Relaxed surfaces of Ni4GeSi3 (P21/m)

Miller indices refer to the conventional cell with roughly a = 5.3 Å, b = 3.3 Å, c = 11.4 Å, beta = 90.2°. A slab's termination, or an adsorbate's site, needn't be the most stable one. Unless it was free, the lattice is the bulk crystal's, which may come from another functional.

A (012) slab with H2O added as an adsorbate (Ge12H2Ni48OSi36), relaxed in RPBE with the first 48 atoms held:
99
Lattice="10.5673 0 0 -0.0134 13.3371 0 0 0 21.8022" pbc="T T F"
Ge 4.377 12.414 5.659
Ge 9.661 12.414 5.659
Si 4.369 5.67 5.939
Si 9.653 5.67 5.939
Si 3.56 9.07 5.942
Si 8.844 9.07 5.942
Si 3.582 2.336 6.036
Si 8.866 2.336 6.036
Ni 0.024 10.371 6.627
Ni 5.307 10.371 6.627
Ni 2.691 7.064 6.666
Ni 7.975 7.064 6.666
Ni 2.651 0.365 6.761
Ni 7.935 0.365 6.761
Ni 5.272 3.679 6.776
Ni 10.556 3.679 6.776
Ni 2.664 11.024 6.837
Ni 7.948 11.024 6.837
Ni 5.196 7.72 6.864
Ni 10.479 7.72 6.864
Ni 5.233 1.031 7.019
Ni 10.517 1.031 7.019
Ni 2.743 4.323 6.957
Ni 8.027 4.323 6.957
Si 1.652 9.036 7.584
Si 6.935 9.036 7.584
Si 0.95 12.365 7.597
Si 6.234 12.365 7.597
Si 1.674 2.363 7.686
Si 6.958 2.363 7.686
Ge 0.995 5.739 7.674
Ge 6.279 5.739 7.674
Si 3.629 0.877 8.75
Si 8.913 0.877 8.75
Si 3.635 7.542 8.7
Si 8.919 7.542 8.7
Ge 4.263 10.883 8.661
Ge 9.547 10.883 8.661
Si 4.279 4.224 8.766
Si 9.563 4.224 8.766
Ni 0.061 8.869 9.444
Ni 5.345 8.869 9.444
Ni 0.021 2.232 9.506
Ni 5.304 2.232 9.506
Ni 2.555 12.271 9.491
Ni 7.839 12.271 9.491
Ni 2.654 5.616 9.577
Ni 7.937 5.616 9.577
Ni 7.905 9.446 9.731
Ni 2.618 9.452 9.728
Ni 2.717 2.797 9.817
Ni 7.999 2.797 9.814
Ni 5.252 12.835 9.796
Ni 10.531 12.837 9.795
Ni 5.214 6.198 9.857
Ni 10.486 6.197 9.865
Si 0.991 10.845 10.542
Si 6.284 10.844 10.544
Si 1.652 0.852 10.559
Si 6.938 0.853 10.56
Ge 0.995 4.179 10.631
Si 1.625 7.53 10.582
Si 6.916 7.526 10.616
Ge 6.294 4.188 10.651
Ge 4.292 9.327 11.631
Ge 9.57 9.319 11.644
Si 3.6 12.701 11.622
Si 8.882 12.696 11.627
Si 4.333 2.692 11.707
Si 9.608 2.691 11.711
Si 3.639 6.032 11.715
Si 8.906 6.033 11.73
Ni 0.054 0.689 12.291
Ni 5.339 0.691 12.293
Ni 2.534 10.738 12.335
Ni 2.612 4.037 12.435
Ni 7.815 10.734 12.354
Ni 2.638 1.363 12.541
Ni 7.918 1.359 12.547
Ni 7.899 4.04 12.465
Ni 0.081 7.348 12.482
Ni 5.358 7.343 12.463
Ni 0.005 11.383 12.536
Ni 5.287 11.384 12.532
Ni 2.575 8.011 12.602
Ni 7.866 7.998 12.647
Ni 5.248 4.693 12.695
Ni 10.532 4.682 12.683
Si 1.71 5.979 13.302
Si 1.696 12.727 13.281
Si 6.977 12.725 13.282
Si 7 5.989 13.388
Si 0.914 9.4 13.386
Si 6.19 9.392 13.39
Ge 0.9 2.646 13.648
Ge 6.187 2.655 13.653
H 3.328 5.441 15.153
O 2.508 5.971 15.266
H 2.817 6.887 15.427

A (012) slab with NH3 added as an adsorbate (Ge12H3NNi48Si36), relaxed in RPBE with the first 48 atoms held:
100
Lattice="10.5673 0 0 -0.0134 13.3371 0 0 0 21.8022" pbc="T T F"
Ge 4.377 12.414 5.659
Ge 9.661 12.414 5.659
Si 4.369 5.67 5.939
Si 9.653 5.67 5.939
Si 3.56 9.07 5.942
Si 8.844 9.07 5.942
Si 3.582 2.336 6.036
Si 8.866 2.336 6.036
Ni 0.024 10.371 6.627
Ni 5.307 10.371 6.627
Ni 2.691 7.064 6.666
Ni 7.975 7.064 6.666
Ni 2.651 0.365 6.761
Ni 7.935 0.365 6.761
Ni 5.272 3.679 6.776
Ni 10.556 3.679 6.776
Ni 2.664 11.024 6.837
Ni 7.948 11.024 6.837
Ni 5.196 7.72 6.864
Ni 10.479 7.72 6.864
Ni 5.233 1.031 7.019
Ni 10.517 1.031 7.019
Ni 2.743 4.323 6.957
Ni 8.027 4.323 6.957
Si 1.652 9.036 7.584
Si 6.935 9.036 7.584
Si 0.95 12.365 7.597
Si 6.234 12.365 7.597
Si 1.674 2.363 7.686
Si 6.958 2.363 7.686
Ge 0.995 5.739 7.674
Ge 6.279 5.739 7.674
Si 3.629 0.877 8.75
Si 8.913 0.877 8.75
Si 3.635 7.542 8.7
Si 8.919 7.542 8.7
Ge 4.263 10.883 8.661
Ge 9.547 10.883 8.661
Si 4.279 4.224 8.766
Si 9.563 4.224 8.766
Ni 0.061 8.869 9.444
Ni 5.345 8.869 9.444
Ni 0.021 2.232 9.506
Ni 5.304 2.232 9.506
Ni 2.555 12.271 9.491
Ni 7.839 12.271 9.491
Ni 2.654 5.616 9.577
Ni 7.937 5.616 9.577
Ni 2.619 9.45 9.728
Ni 7.903 9.45 9.728
Ni 2.716 2.796 9.817
Ni 8.006 2.791 9.82
Ni 5.256 12.837 9.791
Ni 10.522 12.838 9.794
Ni 5.211 6.195 9.859
Ni 10.491 6.2 9.857
Si 1.643 0.858 10.525
Si 0.976 10.837 10.518
Si 6.28 10.846 10.545
Si 6.936 0.853 10.566
Ge 1.003 4.188 10.644
Ge 6.3 4.183 10.646
Si 1.631 7.527 10.612
Si 6.919 7.526 10.608
Ge 4.29 9.318 11.631
Ge 9.57 9.316 11.643
Si 3.609 12.702 11.622
Si 8.886 12.705 11.628
Si 4.335 2.696 11.706
Si 9.619 2.687 11.726
Si 3.621 6.028 11.724
Si 8.907 6.022 11.729
Ni 0.066 0.691 12.323
Ni 5.335 0.689 12.303
Ni 2.528 10.729 12.293
Ni 7.821 10.737 12.339
Ni 0.08 7.337 12.449
Ni 5.362 7.339 12.444
Ni 2.623 1.37 12.5
Ni 7.921 1.358 12.549
Ni 2.613 4.037 12.452
Ni 7.897 4.033 12.471
Ni -0.004 11.37 12.523
Ni 5.287 11.385 12.54
Ni 2.582 8.001 12.642
Ni 7.865 7.997 12.642
Ni 5.251 4.691 12.678
Ni 10.538 4.684 12.687
Si 1.685 12.7 13.218
Si 6.979 12.724 13.298
Si 1.719 5.989 13.376
Si 7 5.989 13.37
Si 0.913 9.405 13.394
Si 6.195 9.401 13.383
Ge 6.182 2.64 13.656
Ge 0.911 2.652 13.667
N 2.24 12.604 15.149
H 3.265 12.628 15.203
H 1.912 11.725 15.565
H 1.881 0.058 15.687
